Relaxed crystal structures

Tl2MgSnSe4 (I-42m), relaxed in r2SCAN+rVV10:
{"group": "I-42m", "cell": {"a": 8.075, "c": 6.752}, "sites": [["Tl", "4c", 0, 0.5, 0], ["Mg", "2a", 0, 0, 0], ["Sn", "2b", 0, 0, 0.5], ["Se", "8i", 0.171, 0.171, 0.2573]]}

Tl2HgSiTe4 (I-42m), relaxed in r2SCAN+rVV10:
{"group": "I-42m", "cell": {"a": 8.42, "c": 7.092}, "sites": [["Tl", "4c", 0, 0.5, 0], ["Hg", "2a", 0, 0, 0], ["Si", "2b", 0, 0, 0.5], ["Te", "8i", 0.1708, 0.1708, 0.2839]]}

Tl5Al3Se8 (P-42m), relaxed in r2SCAN+rVV10:
{"group": "P-42m", "cell": {"a": 8.072, "c": 6.521}, "sites": [["Tl", "1a", 0, 0, 0], ["Tl", "2e", 0.5, 0, 0], ["Tl", "2f", 0.5, 0, 0.5], ["Al", "1b", 0.5, 0.5, 0.5], ["Al", "1c", 0, 0, 0.5], ["Al", "1d", 0.5, 0.5, 0], ["Se", "4n", 0.1699, 0.1699, 0.2781], ["Se", "4n", 0.3423, 0.3423, 0.7513]]}
